Relaxed structures: Fm-3m Al(110) on P212121 GeF2(011)

11 cells of Al(110) on 3 of GeF2(011), with [3-3-2] along [01-1]; the film is strained by +1.2% and +0.3% in the plane and −0.3% along its normal. The learned potential PET-MAD placed the film on the substrate, for up to three pairs of terminations. DFT then relaxed up to 6 Å on each side of the interface, with the rest of the substrate held and the rest of the film rigid, and the same atoms of each slab alone.

The interface (Al99F120Ge60), relaxed in r2SCAN+rVV10:
279
Lattice="0 9.4416 0 -13.2307 0 0 0 0 48" pbc="T T F"
F -12.879 3.98 7.301
F -8.469 3.98 7.301
F -4.059 3.98 7.301
Ge -11.918 5.535 7.265
Ge -7.508 5.535 7.265
Ge -3.098 5.535 7.265
F -11.322 8.499 7.473
F -6.912 8.499 7.473
F -2.502 8.499 7.473
F -13.018 1.136 7.798
F -8.607 1.136 7.798
F -4.197 1.136 7.798
Ge -10.012 2.316 8.163
Ge -5.602 2.316 8.163
Ge -1.192 2.316 8.163
F -8.855 6.393 8.189
F -4.445 6.393 8.189
F -0.035 6.393 8.189
Ge -12.224 8.966 8.922
Ge -7.814 8.966 8.922
Ge -3.403 8.966 8.922
F -11.161 5.08 9.074
F -6.751 5.08 9.074
F -2.341 5.08 9.074
F -10.814 0.841 9.336
F -6.404 0.841 9.336
F -1.994 0.841 9.336
F -9.15 2.845 9.755
F -4.74 2.845 9.755
F -0.33 2.845 9.755
F -10.619 7.481 10.05
F -6.208 7.481 10.05
F -1.798 7.481 10.05
Ge -9.84 5.87 10.294
Ge -5.43 5.87 10.294
Ge -1.02 5.87 10.294
Ge -12.127 2.68 11.404
Ge -7.717 2.68 11.404
Ge -3.307 2.68 11.404
F -12.917 1.006 11.68
F -8.507 1.006 11.68
F -4.096 1.006 11.68
F -11.338 5.616 11.843
F -6.928 5.616 11.843
F -2.518 5.616 11.843
F -13.053 7.766 12.194
F -8.643 7.766 12.194
F -4.232 7.766 12.194
F -8.998 3.471 12.467
F -4.588 3.471 12.467
F -0.178 3.471 12.467
Ge -9.947 9.053 12.505
Ge -5.537 9.053 12.505
Ge -1.127 9.053 12.505
F -11.203 2.182 13.543
F -6.793 2.182 13.543
F -2.383 2.182 13.543
Ge -12.152 6.041 13.504
Ge -7.742 6.041 13.504
Ge -3.332 6.041 13.504
F -10.848 7.328 13.815
F -6.438 7.328 13.815
F -2.027 7.328 13.815
F -9.132 0.055 14.161
F -4.722 0.055 14.161
F -0.312 0.055 14.161
F -10.714 4.692 14.291
F -6.303 4.692 14.291
F -1.893 4.692 14.291
Ge -9.899 3.003 14.582
Ge -5.488 3.003 14.582
Ge -1.078 3.003 14.582
Ge -12.104 9.347 15.715
Ge -7.694 9.347 15.715
Ge -3.283 9.347 15.715
F -12.919 7.657 16.005
F -8.509 7.657 16.005
F -4.098 7.657 16.005
F -11.337 2.853 16.136
F -6.927 2.853 16.136
F -2.517 2.853 16.136
F -13.053 5.021 16.481
F -8.643 5.021 16.481
F -4.232 5.021 16.481
F -8.998 0.726 16.754
F -4.588 0.726 16.754
F -0.178 0.726 16.754
Ge -9.947 6.309 16.792
Ge -5.537 6.309 16.792
Ge -1.127 6.309 16.792
Ge -12.152 3.296 17.792
Ge -7.742 3.296 17.792
Ge -3.332 3.296 17.792
F -11.203 8.879 17.83
F -6.793 8.879 17.83
F -2.383 8.879 17.83
F -10.848 4.584 18.102
F -6.438 4.584 18.102
F -2.027 4.584 18.102
F -9.132 6.752 18.448
F -4.722 6.752 18.448
F -0.312 6.752 18.448
F -10.714 1.948 18.578
F -6.303 1.948 18.578
F -1.893 1.948 18.578
Ge -9.899 0.259 18.869
Ge -5.488 0.259 18.869
Ge -1.078 0.259 18.869
Ge -12.104 6.602 20.002
Ge -7.694 6.602 20.002
Ge -3.283 6.602 20.002
F -12.919 4.913 20.293
F -8.509 4.913 20.293
F -4.098 4.913 20.293
F -11.337 0.109 20.423
F -6.927 0.109 20.423
F -2.517 0.109 20.423
F -13.053 2.277 20.768
F -8.643 2.277 20.768
F -4.232 2.277 20.768
F -8.998 7.424 21.041
F -4.588 7.424 21.041
F -0.178 7.424 21.041
Ge -9.947 3.565 21.079
Ge -5.537 3.565 21.079
Ge -1.127 3.565 21.079
Ge -12.152 0.552 22.079
Ge -7.742 0.552 22.079
Ge -3.332 0.552 22.079
F -11.203 6.135 22.117
F -6.793 6.135 22.117
F -2.383 6.135 22.117
F -10.84 1.802 22.357
F -6.447 1.793 22.439
F -2.021 1.766 22.386
F -0.408 3.958 22.682
F -4.791 4.064 22.656
F -9.099 3.953 22.788
F -1.935 8.537 22.913
F -10.77 8.631 22.86
F -6.294 8.556 22.921
Ge -5.402 6.943 23.003
Ge -1.016 6.892 23.081
Ge -9.96 6.987 23.187
Ge -7.544 3.845 24.075
F -8.195 2.304 24.724
F -11.318 6.86 24.714
F -12.363 1.737 24.885
Ge -3.289 3.683 24.895
Ge -11.891 3.841 24.891
Ge -0.922 1.132 24.993
F -2.257 6.646 24.998
F -6.696 6.586 25.107
F -8.885 9.138 25.104
F -3.864 0.566 25.164
F -5.057 2.79 25.158
F -0.249 8.788 25.17
F -0.38 4.061 25.42
F -8.655 4.851 25.389
F -4.21 5.191 25.872
Ge -3.81 7.067 25.915
Ge -5.293 1.083 26.147
Ge -9.742 0.875 26.153
Ge -8.197 6.606 26.163
Ge -12.388 7.369 26.285
F -2.885 2.985 26.5
F -11.269 8.832 26.471
F -11.358 3.683 26.612
F -0.806 1.338 26.94
F -7.331 5.514 27.639
F -2.88 6.7 27.647
F -8.829 9.262 27.725
F -3.877 0.427 27.783
F -8.406 2.52 27.763
F -10.557 6.693 27.822
F -5.757 7.77 27.818
F -0.602 8.4 27.936
Ge -5.361 3.146 28.445
Ge -0.634 4.481 28.483
Al -0.746 1.99 28.573
Ge -11.572 1.294 29.106
Al -6.796 5.177 29.323
Al -2.25 6.236 29.27
Al -4.355 0.908 29.406
Al -7.934 2.581 29.396
Al -9.232 9.42 29.44
Al -3.055 3.54 29.522
Al -10.448 6.729 29.535
Al -5.636 7.773 29.521
Al -11.557 4.099 29.581
Al -0.72 8.683 29.618
Al -6.802 0.439 30.806
Al -9.105 4.689 30.803
Al -4.414 5.619 30.82
Al -12.844 6.416 30.827
Al -8.027 7.301 30.838
Al -2.004 1.319 30.85
Al -3.192 8.205 30.883
Al -10.246 2.164 31.046
Al -5.578 3.02 31.004
Al -0.746 3.864 31.05
Al -11.535 8.913 30.95
Al -12.765 1.723 32.233
Al -4.373 0.895 32.285
Al -7.918 2.588 32.338
Al -3.172 3.492 32.293
Al -11.569 4.3 32.332
Al -6.762 5.182 32.28
Al -1.965 6.061 32.28
Al -10.381 6.83 32.347
Al -5.584 7.76 32.335
Al -0.741 8.627 32.34
Al -9.148 9.428 32.324
Al -6.777 0.447 33.715
Al -1.972 1.343 33.714
Al -9.139 4.726 33.704
Al -4.344 5.615 33.704
Al -12.782 6.472 33.719
Al -7.973 7.31 33.719
Al -3.161 8.202 33.718
Al -11.57 9.053 33.734
Al -10.398 2.17 33.763
Al -5.548 3.046 33.78
Al -0.746 3.893 33.784
Al -9.164 0.035 35.123
Al -4.353 0.894 35.123
Al -12.773 1.752 35.123
Al -7.962 2.61 35.123
Al -3.15 3.469 35.123
Al -11.57 4.327 35.123
Al -6.759 5.185 35.123
Al -1.948 6.044 35.123
Al -10.367 6.902 35.123
Al -5.556 7.76 35.123
Al -0.745 8.619 35.123
Al -6.757 0.462 36.554
Al -1.946 1.32 36.554
Al -10.366 2.179 36.554
Al -5.554 3.037 36.554
Al -0.743 3.895 36.554
Al -9.163 4.754 36.554
Al -4.352 5.612 36.554
Al -12.771 6.47 36.554
Al -7.96 7.329 36.554
Al -3.149 8.187 36.554
Al -11.568 9.045 36.554
Al -9.164 0.031 37.916
Al -4.353 0.889 37.916
Al -12.772 1.748 37.916
Al -7.961 2.606 37.916
Al -3.15 3.465 37.916
Al -11.569 4.323 37.916
Al -6.758 5.181 37.916
Al -1.947 6.04 37.916
Al -10.367 6.898 37.916
Al -5.555 7.756 37.916
Al -0.744 8.614 37.916
Al -6.759 0.456 39.382
Al -1.948 1.315 39.382
Al -10.367 2.173 39.382
Al -5.556 3.031 39.382
Al -0.745 3.89 39.382
Al -9.165 4.748 39.382
Al -4.354 5.606 39.382
Al -12.773 6.465 39.382
Al -7.962 7.323 39.382
Al -3.151 8.181 39.382
Al -11.57 9.04 39.382
Al -9.166 0.025 40.682
Al -4.355 0.884 40.682
Al -12.775 1.742 40.682
Al -7.964 2.6 40.682
Al -3.152 3.459 40.682
Al -11.572 4.317 40.682
Al -6.761 5.175 40.682
Al -1.95 6.034 40.682
Al -10.369 6.892 40.682
Al -5.558 7.75 40.682
Al -0.747 8.609 40.682

The strained slab of Fm-3m Al(110) alone (Al99), relaxed in r2SCAN+rVV10:
99
Lattice="0 9.4416 0 -13.2307 0 0 0 0 25.6" pbc="T T F"
Al -9.253 0.048 7.152
Al -4.442 0.907 7.152
Al -12.862 1.765 7.152
Al -8.051 2.623 7.152
Al -3.24 3.482 7.152
Al -11.659 4.34 7.152
Al -6.848 5.198 7.152
Al -2.037 6.056 7.152
Al -10.456 6.915 7.152
Al -5.645 7.773 7.152
Al -0.834 8.632 7.152
Al -6.848 0.477 8.502
Al -2.037 1.336 8.502
Al -10.456 2.194 8.502
Al -5.645 3.052 8.502
Al -0.834 3.911 8.502
Al -9.253 4.769 8.502
Al -4.442 5.627 8.502
Al -12.862 6.486 8.502
Al -8.051 7.344 8.502
Al -3.24 8.202 8.502
Al -11.659 9.061 8.502
Al -9.253 0.049 9.938
Al -4.442 0.907 9.938
Al -12.861 1.766 9.938
Al -8.05 2.624 9.938
Al -3.239 3.482 9.938
Al -11.659 4.341 9.938
Al -6.848 5.199 9.938
Al -2.036 6.057 9.938
Al -10.456 6.916 9.938
Al -5.645 7.774 9.938
Al -0.834 8.632 9.938
Al -6.847 0.479 11.356
Al -2.036 1.337 11.356
Al -10.456 2.195 11.356
Al -5.645 3.054 11.356
Al -0.834 3.912 11.356
Al -9.253 4.77 11.356
Al -4.442 5.629 11.356
Al -12.861 6.487 11.356
Al -8.05 7.345 11.356
Al -3.239 8.204 11.356
Al -11.659 9.062 11.356
Al -9.252 0.05 12.793
Al -4.441 0.909 12.793
Al -12.861 1.767 12.793
Al -8.05 2.625 12.793
Al -3.239 3.484 12.793
Al -11.658 4.342 12.793
Al -6.847 5.2 12.793
Al -2.036 6.059 12.793
Al -10.455 6.917 12.793
Al -5.644 7.775 12.793
Al -0.833 8.634 12.793
Al -6.845 0.477 14.223
Al -2.034 1.335 14.223
Al -10.454 2.193 14.223
Al -5.642 3.052 14.223
Al -0.831 3.91 14.223
Al -9.251 4.769 14.223
Al -4.44 5.627 14.223
Al -12.859 6.485 14.223
Al -8.048 7.343 14.223
Al -3.237 8.202 14.223
Al -11.656 9.06 14.223
Al -9.252 0.046 15.586
Al -4.441 0.904 15.586
Al -12.86 1.763 15.586
Al -8.049 2.621 15.586
Al -3.238 3.479 15.586
Al -11.658 4.338 15.586
Al -6.846 5.196 15.586
Al -2.035 6.054 15.586
Al -10.455 6.913 15.586
Al -5.644 7.771 15.586
Al -0.832 8.629 15.586
Al -6.847 0.471 17.052
Al -2.036 1.33 17.052
Al -10.456 2.188 17.052
Al -5.644 3.046 17.052
Al -0.833 3.905 17.052
Al -9.253 4.763 17.052
Al -4.442 5.621 17.052
Al -12.861 6.48 17.052
Al -8.05 7.338 17.052
Al -3.239 8.196 17.052
Al -11.658 9.055 17.052
Al -9.255 0.04 18.351
Al -4.443 0.899 18.351
Al -12.863 1.757 18.351
Al -8.052 2.615 18.351
Al -3.241 3.474 18.351
Al -11.66 4.332 18.351
Al -6.849 5.19 18.351
Al -2.038 6.049 18.351
Al -10.457 6.907 18.351
Al -5.646 7.765 18.351
Al -0.835 8.623 18.351
